Relaxed structures from a DFT study of the (10-18)[1-210] symmetric tilt grain boundary in hcp Ru

They can include metastable forms and reference structures, such as a clean host or a free molecule. Learned potentials proposed many of the starting structures, and made any amorphous part.

One form of the boundary (Ru120), relaxed in r2SCAN:
120
Lattice="2.7041 0 0 0 19.2133 0 0 0 31.5249" pbc="T T T"
Ru 2.028 5.801 0.135
Ru 0.676 16.175 0.343
Ru 0.676 8.096 0.622
Ru 2.028 18.446 0.91
Ru 2.028 10.373 1.127
Ru 0.676 1.51 1.415
Ru 0.676 12.645 1.695
Ru 2.028 3.805 1.902
Ru 2.028 14.93 2.229
Ru 0.676 6.098 2.369
Ru 0.676 17.2 2.824
Ru 2.028 8.366 2.88
Ru 2.028 0.302 3.311
Ru 0.676 10.634 3.385
Ru 0.676 2.569 3.808
Ru 2.028 12.937 3.948
Ru 2.028 4.889 4.276
Ru 0.676 15.145 4.486
Ru 0.676 7.136 4.808
Ru 2.028 17.572 5.035
Ru 2.028 9.422 5.286
Ru 0.676 0.575 5.639
Ru 0.676 11.673 5.801
Ru 2.028 2.888 5.993
Ru 0.676 5.131 6.51
Ru 2.028 14.035 6.559
Ru 0.676 16.202 6.774
Ru 2.028 7.433 7.046
Ru 0.676 9.65 7.564
Ru 2.028 1.158 7.864
Ru 2.028 11.893 7.973
Ru 0.676 18.268 8.239
Ru 2.028 4.014 8.483
Ru 0.676 6.174 8.896
Ru 2.028 15.781 8.904
Ru 0.676 13.621 9.317
Ru 2.028 8.661 9.561
Ru 0.676 2.287 9.827
Ru 0.676 10.764 9.936
Ru 2.028 0.044 10.236
Ru 0.676 17.04 10.754
Ru 2.028 6.596 11.026
Ru 0.676 4.429 11.241
Ru 2.028 14.738 11.29
Ru 0.676 12.495 11.807
Ru 2.028 2.066 11.999
Ru 2.028 10.182 12.161
Ru 0.676 19.029 12.514
Ru 0.676 7.966 12.765
Ru 2.028 16.743 12.991
Ru 2.028 5.539 13.314
Ru 0.676 14.496 13.524
Ru 0.676 3.33 13.852
Ru 2.028 12.176 13.992
Ru 2.028 1.028 14.415
Ru 0.676 9.908 14.489
Ru 0.676 17.973 14.92
Ru 2.028 7.593 14.976
Ru 2.028 15.704 15.431
Ru 0.676 5.324 15.571
Ru 0.676 13.412 15.898
Ru 2.028 3.038 16.105
Ru 2.028 11.117 16.385
Ru 0.676 0.767 16.673
Ru 0.676 8.84 16.89
Ru 2.028 17.703 17.178
Ru 2.028 6.568 17.457
Ru 0.676 15.408 17.665
Ru 0.676 4.283 17.992
Ru 2.028 13.116 18.132
Ru 2.028 2.014 18.587
Ru 0.676 10.847 18.642
Ru 2.028 8.579 19.147
Ru 0.676 18.912 19.074
Ru 2.028 16.644 19.571
Ru 0.676 6.277 19.711
Ru 0.676 14.324 20.039
Ru 2.028 4.068 20.248
Ru 2.028 12.077 20.571
Ru 0.676 1.641 20.797
Ru 0.676 9.791 21.048
Ru 2.028 18.638 21.401
Ru 2.028 7.541 21.564
Ru 0.676 16.325 21.755
Ru 0.676 5.178 22.321
Ru 2.028 14.082 22.272
Ru 2.028 3.011 22.536
Ru 0.676 11.78 22.809
Ru 2.028 9.563 23.327
Ru 0.676 18.056 23.626
Ru 0.676 7.32 23.736
Ru 2.028 0.945 24.001
Ru 0.676 15.199 24.245
Ru 0.676 3.432 24.666
Ru 2.028 13.039 24.658
Ru 2.028 5.592 25.079
Ru 0.676 10.552 25.324
Ru 2.028 16.927 25.589
Ru 2.028 8.449 25.699
Ru 0.676 19.17 25.998
Ru 2.028 2.173 26.516
Ru 0.676 12.618 26.788
Ru 2.028 14.785 27.004
Ru 0.676 4.476 27.053
Ru 2.028 6.719 27.57
Ru 0.676 17.147 27.761
Ru 0.676 9.031 27.923
Ru 2.028 0.185 28.277
Ru 2.028 11.247 28.527
Ru 0.676 2.47 28.754
Ru 0.676 13.675 29.077
Ru 2.028 4.717 29.286
Ru 2.028 15.883 29.614
Ru 0.676 7.038 29.754
Ru 0.676 18.186 30.178
Ru 2.028 9.305 30.251
Ru 2.028 1.241 30.683
Ru 0.676 11.62 30.738
Ru 0.676 3.509 31.193
Ru 2.028 13.89 31.333

One form of the boundary (Ru120), relaxed in r2SCAN:
120
Lattice="2.7041 0 0 0 19.2133 0 0 0 31.6237" pbc="T T T"
Ru 0.676 7.458 0.194
Ru 2.028 17.832 0.339
Ru 2.028 9.772 0.7
Ru 0.676 0.898 0.848
Ru 0.676 12.033 1.261
Ru 2.028 3.199 1.412
Ru 2.028 14.335 1.749
Ru 0.676 5.44 1.921
Ru 0.676 16.623 2.272
Ru 2.028 7.77 2.38
Ru 2.028 18.909 2.754
Ru 0.676 9.993 2.952
Ru 0.676 1.963 3.278
Ru 2.028 12.345 3.516
Ru 2.028 4.304 3.907
Ru 0.676 14.645 3.961
Ru 0.676 6.526 4.217
Ru 2.028 16.953 4.539
Ru 2.028 8.789 4.89
Ru 0.676 19.208 5.016
Ru 0.676 10.93 5.331
Ru 2.028 2.296 5.465
Ru 2.028 13.523 5.94
Ru 2.028 6.403 6.383
Ru 0.676 15.688 6.391
Ru 0.676 4.204 6.667
Ru 2.028 18.292 7.021
Ru 0.676 1.182 7.393
Ru 2.028 9.776 7.412
Ru 0.676 12.007 7.543
Ru 0.676 7.638 8.218
Ru 2.028 16.313 8.508
Ru 2.028 5.245 8.692
Ru 0.676 14.204 8.843
Ru 0.676 3.018 9.227
Ru 2.028 11.839 9.626
Ru 2.028 0.712 9.654
Ru 0.676 9.589 9.918
Ru 0.676 17.706 10.264
Ru 2.028 7.267 10.415
Ru 2.028 15.307 10.833
Ru 0.676 5.015 10.965
Ru 2.028 2.706 11.437
Ru 0.676 13.107 11.399
Ru 2.028 10.741 11.896
Ru 0.676 0.446 11.98
Ru 0.676 8.496 12.337
Ru 2.028 17.353 12.481
Ru 2.028 6.218 12.878
Ru 0.676 15.09 13.088
Ru 0.676 3.94 13.373
Ru 2.028 12.78 13.594
Ru 2.028 1.658 13.871
Ru 0.676 10.494 14.116
Ru 0.676 18.597 14.396
Ru 2.028 8.207 14.614
Ru 2.028 16.325 14.965
Ru 0.676 5.936 15.14
Ru 0.676 14.034 15.481
Ru 2.028 3.651 15.63
Ru 2.028 11.756 16.006
Ru 0.676 1.381 16.151
Ru 0.676 9.442 16.512
Ru 2.028 18.315 16.66
Ru 2.028 7.18 17.073
Ru 0.676 16.015 17.223
Ru 0.676 4.878 17.56
Ru 2.028 13.774 17.733
Ru 2.028 2.59 18.084
Ru 0.676 11.443 18.192
Ru 0.676 0.304 18.566
Ru 2.028 9.22 18.764
Ru 2.028 17.25 19.09
Ru 0.676 6.868 19.328
Ru 0.676 14.91 19.718
Ru 2.028 4.568 19.773
Ru 2.028 12.687 20.029
Ru 0.676 2.26 20.351
Ru 0.676 10.424 20.702
Ru 2.028 0.005 20.827
Ru 2.028 8.283 21.143
Ru 0.676 16.917 21.277
Ru 0.676 5.69 21.752
Ru 2.028 3.525 22.203
Ru 0.676 12.81 22.194
Ru 2.028 15.01 22.478
Ru 0.676 0.922 22.832
Ru 0.676 9.438 23.224
Ru 2.028 18.031 23.205
Ru 2.028 7.206 23.355
Ru 2.028 11.575 24.03
Ru 0.676 2.9 24.319
Ru 0.676 13.969 24.504
Ru 2.028 5.01 24.655
Ru 2.028 16.195 25.039
Ru 0.676 7.374 25.438
Ru 0.676 18.501 25.465
Ru 2.028 9.624 25.73
Ru 2.028 1.508 26.076
Ru 0.676 11.946 26.227
Ru 0.676 3.907 26.645
Ru 2.028 14.198 26.777
Ru 2.028 6.106 27.21
Ru 0.676 16.507 27.249
Ru 0.676 8.472 27.708
Ru 2.028 18.768 27.792
Ru 2.028 10.717 28.149
Ru 0.676 1.861 28.293
Ru 0.676 12.996 28.69
Ru 2.028 4.123 28.9
Ru 2.028 15.273 29.185
Ru 0.676 6.434 29.406
Ru 0.676 17.555 29.683
Ru 2.028 8.72 29.928
Ru 2.028 0.616 30.208
Ru 0.676 11.006 30.425
Ru 0.676 2.888 30.777
Ru 2.028 13.278 30.952
Ru 2.028 5.18 31.293
Ru 0.676 15.562 31.442

One form of the boundary (Ru118), relaxed in r2SCAN:
118
Lattice="2.7041 0 0 0 19.2133 0 0 0 31.1356" pbc="T T T"
Ru 0.676 7.466 0.193
Ru 2.028 17.811 0.404
Ru 2.028 9.777 0.75
Ru 0.676 0.894 0.877
Ru 0.676 12 1.341
Ru 2.028 3.216 1.414
Ru 0.676 5.441 1.928
Ru 2.028 14.297 1.854
Ru 0.676 16.567 2.329
Ru 2.028 7.81 2.373
Ru 2.028 18.895 2.769
Ru 0.676 9.98 3.116
Ru 0.676 1.955 3.269
Ru 2.028 12.308 3.593
Ru 2.028 4.333 3.953
Ru 0.676 14.531 4.106
Ru 0.676 6.573 4.176
Ru 2.028 16.927 4.553
Ru 0.676 19.168 5.02
Ru 2.028 8.785 5.05
Ru 2.028 2.245 5.425
Ru 0.676 11.027 5.486
Ru 2.028 13.328 6.134
Ru 2.028 6.27 6.273
Ru 0.676 15.686 6.37
Ru 0.676 4.098 6.635
Ru 2.028 18.227 7.031
Ru 0.676 1.138 7.345
Ru 2.028 9.842 7.492
Ru 0.676 7.671 7.966
Ru 0.676 13.948 8.367
Ru 2.028 16.186 8.439
Ru 2.028 5.23 8.598
Ru 0.676 3.018 9.137
Ru 2.028 11.87 9.153
Ru 2.028 0.741 9.563
Ru 0.676 9.587 9.718
Ru 0.676 17.716 10.058
Ru 2.028 7.293 10.227
Ru 2.028 15.272 10.692
Ru 0.676 5.036 10.836
Ru 0.676 13.082 11.034
Ru 2.028 2.732 11.327
Ru 2.028 10.795 11.6
Ru 0.676 0.447 11.845
Ru 0.676 8.517 12.128
Ru 2.028 17.361 12.284
Ru 2.028 6.256 12.715
Ru 0.676 15.056 12.858
Ru 0.676 3.976 13.242
Ru 2.028 12.782 13.329
Ru 2.028 1.682 13.726
Ru 0.676 10.499 13.854
Ru 0.676 18.596 14.207
Ru 2.028 8.238 14.424
Ru 2.028 16.315 14.748
Ru 0.676 5.975 14.982
Ru 0.676 14.01 15.223
Ru 2.028 3.687 15.476
Ru 2.028 11.748 15.761
Ru 0.676 1.402 15.972
Ru 0.676 9.436 16.318
Ru 2.028 18.32 16.445
Ru 2.028 7.213 16.909
Ru 0.676 15.998 16.982
Ru 0.676 4.916 17.422
Ru 2.028 13.772 17.496
Ru 2.028 2.647 17.897
Ru 0.676 11.404 17.941
Ru 0.676 0.318 18.337
Ru 2.028 9.233 18.684
Ru 2.028 17.259 18.837
Ru 0.676 6.906 19.161
Ru 0.676 14.88 19.521
Ru 2.028 4.682 19.674
Ru 2.028 12.64 19.744
Ru 0.676 2.286 20.12
Ru 2.028 0.046 20.588
Ru 0.676 10.428 20.618
Ru 0.676 16.968 20.993
Ru 2.028 8.186 21.054
Ru 0.676 5.886 21.702
Ru 0.676 12.944 21.841
Ru 2.028 3.527 21.937
Ru 2.028 15.116 22.203
Ru 0.676 0.987 22.599
Ru 2.028 18.075 22.912
Ru 0.676 9.371 23.06
Ru 2.028 11.543 23.534
Ru 2.028 5.265 23.935
Ru 0.676 3.027 24.007
Ru 0.676 13.983 24.166
Ru 0.676 7.343 24.72
Ru 2.028 16.195 24.705
Ru 0.676 18.473 25.131
Ru 2.028 9.626 25.286
Ru 2.028 1.497 25.626
Ru 0.676 11.921 25.794
Ru 0.676 3.941 26.26
Ru 2.028 14.177 26.403
Ru 2.028 6.131 26.602
Ru 0.676 16.481 26.895
Ru 0.676 8.418 27.168
Ru 2.028 18.766 27.413
Ru 2.028 10.696 27.696
Ru 0.676 1.852 27.851
Ru 0.676 12.957 28.283
Ru 2.028 4.157 28.425
Ru 2.028 15.237 28.81
Ru 0.676 6.432 28.897
Ru 0.676 17.531 29.294
Ru 2.028 8.714 29.422
Ru 2.028 0.617 29.775
Ru 0.676 10.975 29.992
Ru 0.676 2.898 30.315
Ru 2.028 13.239 30.549
Ru 2.028 5.203 30.791
Ru 0.676 15.526 31.043

The cleaved cell (Ru120), relaxed in r2SCAN:
120
Lattice="2.7041 0 0 0 19.2133 0 0 0 44.5249" pbc="T T F"
Ru 0.676 2.317 6.496
Ru 2.028 0.137 6.933
Ru 0.676 17.04 7.436
Ru 2.028 6.556 7.621
Ru 2.028 14.783 7.925
Ru 0.676 4.409 8.046
Ru 0.676 12.479 8.422
Ru 2.028 2.07 8.617
Ru 2.028 10.197 8.92
Ru 0.676 19.014 9.108
Ru 0.676 7.909 9.352
Ru 2.028 16.73 9.593
Ru 2.028 5.583 9.935
Ru 0.676 14.443 10.086
Ru 0.676 3.325 10.482
Ru 2.028 12.165 10.588
Ru 2.028 1.026 11.022
Ru 0.676 9.876 11.094
Ru 0.676 17.959 11.517
Ru 2.028 7.601 11.634
Ru 2.028 15.683 12.015
Ru 0.676 5.316 12.193
Ru 0.676 13.392 12.494
Ru 2.028 3.025 12.735
Ru 2.028 11.11 13.01
Ru 0.676 0.755 13.297
Ru 0.676 8.831 13.521
Ru 2.028 17.688 13.791
Ru 2.028 6.56 14.09
Ru 0.676 15.394 14.269
Ru 0.676 4.279 14.622
Ru 2.028 13.116 14.753
Ru 2.028 2.008 15.211
Ru 0.676 10.833 15.256
Ru 0.676 18.899 15.684
Ru 2.028 8.576 15.783
Ru 2.028 16.638 16.183
Ru 0.676 6.267 16.341
Ru 0.676 14.319 16.648
Ru 2.028 4.054 16.872
Ru 2.028 12.072 17.19
Ru 0.676 1.623 17.411
Ru 0.676 9.79 17.671
Ru 2.028 18.614 18.012
Ru 2.028 7.53 18.188
Ru 0.676 16.316 18.366
Ru 0.676 5.167 18.949
Ru 2.028 14.076 18.885
Ru 2.028 2.993 19.154
Ru 0.676 11.777 19.422
Ru 2.028 9.564 19.956
Ru 0.676 18.045 20.249
Ru 0.676 7.318 20.361
Ru 2.028 0.935 20.634
Ru 0.676 15.2 20.856
Ru 0.676 3.418 21.28
Ru 2.028 13.043 21.279
Ru 2.028 5.58 21.687
Ru 0.676 10.553 21.948
Ru 2.028 16.913 22.218
Ru 2.028 8.45 22.319
Ru 0.676 19.152 22.624
Ru 2.028 2.16 23.133
Ru 0.676 12.622 23.405
Ru 0.676 4.466 23.66
Ru 2.028 14.781 23.655
Ru 2.028 6.712 24.174
Ru 0.676 17.14 24.395
Ru 0.676 9.028 24.54
Ru 2.028 0.176 24.905
Ru 2.028 11.245 25.141
Ru 0.676 2.459 25.369
Ru 0.676 13.671 25.697
Ru 2.028 4.715 25.897
Ru 2.028 15.876 26.262
Ru 0.676 7.036 26.363
Ru 0.676 18.178 26.82
Ru 2.028 9.306 26.872
Ru 2.028 1.226 27.307
Ru 0.676 11.623 27.356
Ru 0.676 3.5 27.793
Ru 2.028 13.889 27.97
Ru 2.028 5.803 28.262
Ru 0.676 16.176 28.511
Ru 0.676 8.096 28.754
Ru 2.028 18.439 29.078
Ru 2.028 10.377 29.272
Ru 0.676 1.5 29.553
Ru 0.676 12.642 29.834
Ru 2.028 3.817 30.011
Ru 2.028 14.927 30.405
Ru 0.676 6.107 30.487
Ru 2.028 8.371 31.016
Ru 0.676 17.221 31.014
Ru 2.028 0.285 31.483
Ru 0.676 10.632 31.537
Ru 0.676 2.592 31.896
Ru 2.028 12.901 32.103
Ru 2.028 4.906 32.389
Ru 0.676 15.171 32.631
Ru 0.676 7.124 32.933
Ru 2.028 17.566 33.367
Ru 2.028 9.391 33.461
Ru 0.676 0.652 33.784
Ru 0.676 11.637 33.985
Ru 2.028 2.901 34.062
Ru 2.028 13.875 34.534
Ru 0.676 5.118 34.671
Ru 0.676 16.064 35.028
Ru 2.028 7.38 35.187
Ru 0.676 9.627 35.716
Ru 0.676 18.371 35.933
Ru 2.028 1.335 35.98
Ru 2.028 11.932 36.282
Ru 2.028 3.905 36.471
Ru 0.676 14.173 36.719
Ru 0.676 6.111 37.01
Ru 2.028 16.498 37.138
Ru 2.028 8.45 37.534
Ru 0.676 10.593 38.029

The cleaved cell (Ru120), relaxed in r2SCAN:
120
Lattice="2.7041 0 0 0 19.2133 0 0 0 44.5249" pbc="T T F"
Ru 0.676 16.978 6.991
Ru 2.028 6.555 7.131
Ru 2.028 14.81 7.441
Ru 0.676 4.408 7.618
Ru 0.676 12.476 7.931
Ru 2.028 2.074 8.146
Ru 2.028 10.213 8.421
Ru 0.676 19.072 8.578
Ru 0.676 7.922 8.861
Ru 2.028 16.744 9.115
Ru 2.028 5.588 9.436
Ru 0.676 14.457 9.602
Ru 0.676 3.316 9.965
Ru 2.028 12.173 10.086
Ru 2.028 1.029 10.484
Ru 0.676 9.886 10.597
Ru 0.676 17.984 10.998
Ru 2.028 7.607 11.136
Ru 2.028 15.698 11.523
Ru 0.676 5.32 11.682
Ru 0.676 13.401 11.997
Ru 2.028 3.022 12.215
Ru 2.028 11.121 12.509
Ru 0.676 0.765 12.775
Ru 0.676 8.838 13.019
Ru 2.028 17.695 13.273
Ru 2.028 6.563 13.587
Ru 0.676 15.403 13.77
Ru 0.676 4.276 14.11
Ru 2.028 13.124 14.254
Ru 2.028 2.014 14.708
Ru 0.676 10.839 14.756
Ru 0.676 18.915 15.171
Ru 2.028 8.581 15.275
Ru 2.028 16.651 15.676
Ru 0.676 6.271 15.839
Ru 0.676 14.327 16.149
Ru 2.028 4.059 16.374
Ru 2.028 12.08 16.687
Ru 0.676 1.634 16.921
Ru 0.676 9.796 17.167
Ru 2.028 18.616 17.494
Ru 2.028 7.542 17.682
Ru 0.676 16.324 17.86
Ru 0.676 5.175 18.418
Ru 2.028 14.082 18.385
Ru 2.028 3.009 18.655
Ru 0.676 11.779 18.92
Ru 2.028 9.565 19.452
Ru 0.676 18.055 19.74
Ru 0.676 7.315 19.854
Ru 2.028 0.944 20.129
Ru 0.676 15.202 20.356
Ru 0.676 3.419 20.787
Ru 2.028 13.045 20.777
Ru 2.028 5.583 21.19
Ru 0.676 10.554 21.445
Ru 2.028 16.92 21.707
Ru 2.028 8.449 21.816
Ru 0.676 19.157 22.115
Ru 2.028 2.161 22.637
Ru 0.676 12.621 22.902
Ru 2.028 14.782 23.142
Ru 0.676 4.468 23.163
Ru 2.028 6.714 23.673
Ru 0.676 17.141 23.884
Ru 0.676 9.025 24.039
Ru 2.028 0.176 24.4
Ru 2.028 11.243 24.637
Ru 0.676 2.463 24.869
Ru 0.676 13.668 25.19
Ru 2.028 4.716 25.397
Ru 2.028 15.874 25.752
Ru 0.676 7.037 25.861
Ru 0.676 18.18 26.304
Ru 2.028 9.303 26.373
Ru 2.028 1.224 26.809
Ru 0.676 11.618 26.852
Ru 0.676 3.504 27.3
Ru 2.028 13.885 27.458
Ru 2.028 5.803 27.765
Ru 0.676 16.173 27.995
Ru 0.676 8.095 28.256
Ru 2.028 18.437 28.572
Ru 2.028 10.375 28.771
Ru 0.676 1.506 29.052
Ru 0.676 12.639 29.328
Ru 2.028 3.816 29.522
Ru 2.028 14.921 29.894
Ru 0.676 6.108 29.994
Ru 2.028 8.368 30.524
Ru 0.676 17.211 30.482
Ru 2.028 0.277 30.963
Ru 0.676 10.632 31.037
Ru 0.676 2.594 31.42
Ru 2.028 12.9 31.6
Ru 2.028 4.902 31.895
Ru 0.676 15.169 32.118
Ru 0.676 7.131 32.447
Ru 2.028 17.558 32.838
Ru 2.028 9.396 32.963
Ru 0.676 0.614 33.186
Ru 0.676 11.641 33.485
Ru 2.028 2.935 33.592
Ru 2.028 13.88 34.042
Ru 0.676 5.121 34.17
Ru 0.676 16.045 34.522
Ru 2.028 7.398 34.696
Ru 0.676 9.644 35.226
Ru 0.676 18.36 35.394
Ru 2.028 1.312 35.494
Ru 2.028 11.935 35.775
Ru 2.028 3.97 36.129
Ru 0.676 14.201 36.234
Ru 0.676 6.142 36.518
Ru 2.028 16.492 36.679
Ru 2.028 8.481 37.046
Ru 0.676 2.102 37.489
Ru 0.676 10.618 37.534
Ru 2.028 19.053 37.519
